Relaxed surfaces of Ag2CdSiTe3S (Cm)

Miller indices refer to the conventional cell with roughly a = 8.7 Å, b = 8.8 Å, c = 7.5 Å, beta = 124.3°. A slab's termination, or an adsorbate's site, needn't be the most stable one. Unless it was free, the lattice is the bulk crystal's, which may come from another functional.

A (001) slab (6 Ag, 3 Cd, 3 S, 3 Si and 9 Te atoms), relaxed in r2SCAN+rVV10 with the first 14 atoms held:
24
Lattice="6.0877 0 0 -0.1365 6.0862 0 0 0 32.7763" pbc="T T F"
S 3.08 3.15 11.72
Te 5.715 5.844 12.053
Ag 4.465 1.815 13.325
Ag 1.714 4.504 13.325
Te 2.984 0.219 15.069
Te 0.152 2.988 15.069
Si 1.42 1.452 16.616
Cd 4.495 4.597 16.602
S 0.191 0.196 17.846
Te 2.826 2.89 18.178
Ag 4.913 1.55 19.451
Ag 1.44 4.947 19.451
Te 3.351 0.034 21.195
Te -0.042 3.351 21.195
Ag 1.284 4.556 8.472
Te 3.418 0.012 8.913
Te 5.503 2.852 8.869
Cd 1.432 1.46 10.41
Si 4.325 4.402 10.499
Cd 1.583 1.615 22.775
Si 4.473 4.565 22.758
S 3.444 3.164 24
Te 5.776 0.098 24.387
Ag 1.626 4.625 24.409

A (010) slab (6 Ag, 3 Cd, 3 S, 3 Si and 9 Te atoms), relaxed in r2SCAN+rVV10:
24
Lattice="7.3888 0 0 -2.6285 7.0569 0 0 0 27.0661" pbc="T T F"
Te 2.885 1.025 7.049
Ag 0.544 0.564 8.085
Te 1.551 4.577 8.818
Si 3.87 0.075 9.078
S 5.9 0.866 9.297
Cd -0.757 3.335 9.724
Ag 4.748 6.978 11.109
Te 2.608 0.74 11.18
Ag 1.977 3.481 11.314
Te 4.793 4.259 11.578
Te 6.455 1.015 13.533
Si -1.156 3.553 13.533
S 0.898 4.228 13.533
Cd 1.217 6.876 13.533
Te 4.793 4.259 15.488
Ag 1.977 3.481 15.752
Te 2.608 0.74 15.886
Ag 4.748 6.978 15.957
Cd -0.757 3.335 17.342
S 5.9 0.866 17.769
Si 3.87 0.075 17.988
Te 1.551 4.577 18.248
Ag 0.544 0.564 18.981
Te 2.885 1.025 20.017

A (001) slab (6 Ag, 3 Cd, 3 S, 3 Si and 9 Te atoms), relaxed in r2SCAN+rVV10 with the first 12 atoms held:
24
Lattice="6.0877 0 0 -0.1365 6.0862 0 0 0 31.0323" pbc="T T F"
Ag 4.739 1.372 11.581
Ag 1.266 4.769 11.581
Te 5.872 3.173 13.325
Te 3.041 5.942 13.325
Cd 1.432 1.465 14.858
Si 4.308 4.406 14.872
S 3.08 3.15 16.101
Te 5.715 5.844 16.434
Ag 4.465 1.815 17.707
Ag 1.714 4.504 17.707
Te 2.984 0.219 19.451
Te 0.152 2.988 19.451
Te 6.015 2.711 7.207
Te 2.576 6.075 7.207
Cd 4.306 4.403 8.682
Si 1.248 1.276 8.773
S 0.009 0.01 10.022
Te 2.645 2.705 10.376
Cd 4.712 4.819 20.851
Si 1.376 1.408 21.279
Ag 4.627 2.068 21.589
Ag 1.963 4.672 21.589
S 0.109 0.111 22.489
Te 2.571 2.63 23.201

A (001) slab (6 Ag, 3 Cd, 3 S, 3 Si and 9 Te atoms), relaxed in r2SCAN+rVV10 with the first 12 atoms held:
24
Lattice="6.0877 0 0 -0.1365 6.0862 0 0 0 31.0323" pbc="T T F"
Ag 4.739 1.372 11.581
Ag 1.266 4.769 11.581
Te 5.872 3.173 13.325
Te 3.041 5.942 13.325
Cd 1.432 1.465 14.858
Si 4.308 4.406 14.872
S 3.08 3.15 16.101
Te 5.715 5.844 16.434
Ag 4.465 1.815 17.707
Ag 1.714 4.504 17.707
Te 2.984 0.219 19.451
Te 0.152 2.988 19.451
Te 6.012 2.713 7.208
Te 2.578 6.072 7.208
Cd 4.304 4.402 8.688
Si 1.246 1.274 8.771
S 0.009 0.009 10.022
Te 2.643 2.702 10.376
Cd 4.668 4.774 20.899
Si 1.364 1.395 21.296
Ag 4.585 1.997 21.533
Ag 1.894 4.628 21.533
S 0.094 0.096 22.503
Te 2.582 2.641 23.194

A (11-2) slab (8 Ag, 4 Cd, 4 S, 4 Si and 12 Te atoms), relaxed in r2SCAN+rVV10 with the first 12 atoms held:
32
Lattice="6.0877 0 0 2.926 11.0678 0 0 0 27.4176" pbc="T T F"
Cd 7.384 8.095 11.259
Te 3.041 5.906 11.645
Te 2.652 1.547 12.37
Ag 1.266 3.964 12.448
Si 4.172 10.552 12.875
Te 5.736 8.669 13.481
Ag 4.603 6.204 13.937
S 5.969 4.188 14.524
Cd 4.321 2.096 14.627
Te 2.904 10.976 15.013
Te 2.516 6.616 15.738
Ag 7.217 9.033 15.817
Te 3.102 0.627 7.571
S 3.358 5.036 7.774
Ag 7.667 6.556 8.192
Cd 2.014 2.924 8.535
Te 5.536 7.771 9.061
Ag 4.455 10.7 9.432
Si 4.434 5.505 9.55
Ag 4.182 1.078 10.061
Te 5.813 3.461 10.151
S 2.846 10.287 11.202
Si 7.188 4.582 16.256
Te 2.517 2.547 16.743
Ag 1.211 0.214 17.562
S 5.726 9.278 17.835
Cd 4.197 6.929 18.008
Ag 4.671 2.792 18.301
Te 6.156 5.014 18.502
Si 7.493 9.492 18.935
Te 5.485 0.581 19.596
Te 2.518 7.709 20.126

A (221) slab (10 Ag, 5 Cd, 5 S, 5 Si and 15 Te atoms), relaxed in r2SCAN+rVV10 with the first 8 atoms held:
40
Lattice="6.0877 0 0 0.4467 17.1452 0 0 0 23.4299" pbc="T T F"
Ag 5.186 16.175 11.549
S 3.217 5.274 11.632
Te 3.099 14.328 11.616
Te 3.177 1.337 11.685
Si 4.445 3.516 11.67
Cd 4.768 12.008 11.733
Ag 4.601 7.355 11.801
Te 3.12 9.718 11.881
Te 2.868 1.333 6.731
S 3.423 9.75 7.071
Te 2.871 6.048 7.224
Te 3.007 14.229 7.37
Ag 3.811 3.571 7.865
Ag 4.259 11.91 7.998
Cd 4.636 16.503 8.042
Si 4.016 8.055 8.091
Ag 1.856 1.181 9.246
Ag 2.235 9.883 9.28
Te 6.039 8.015 9.499
Te 0.43 12.073 9.492
Si 1.683 14.29 9.473
Te 5.893 3.223 9.611
Cd 1.482 5.436 9.633
S 0.608 16.145 9.555
Te 5.926 3.755 13.729
S 0.364 11.829 13.745
Cd 1.275 1.369 13.77
Si 1.463 9.978 13.838
Te 0.327 7.712 13.866
Ag 2.276 5.477 14.01
Te 6.36 16.059 14.066
Ag 2.049 13.73 14.152
Ag 4.432 12.096 15.179
Si 4.327 16.36 15.419
Ag 3.839 3.317 15.457
Cd 4.099 7.524 15.498
S 2.94 0.984 15.86
Te 2.795 10.037 15.955
Te 3.468 14.333 16.456
Te 2.799 5.453 16.69
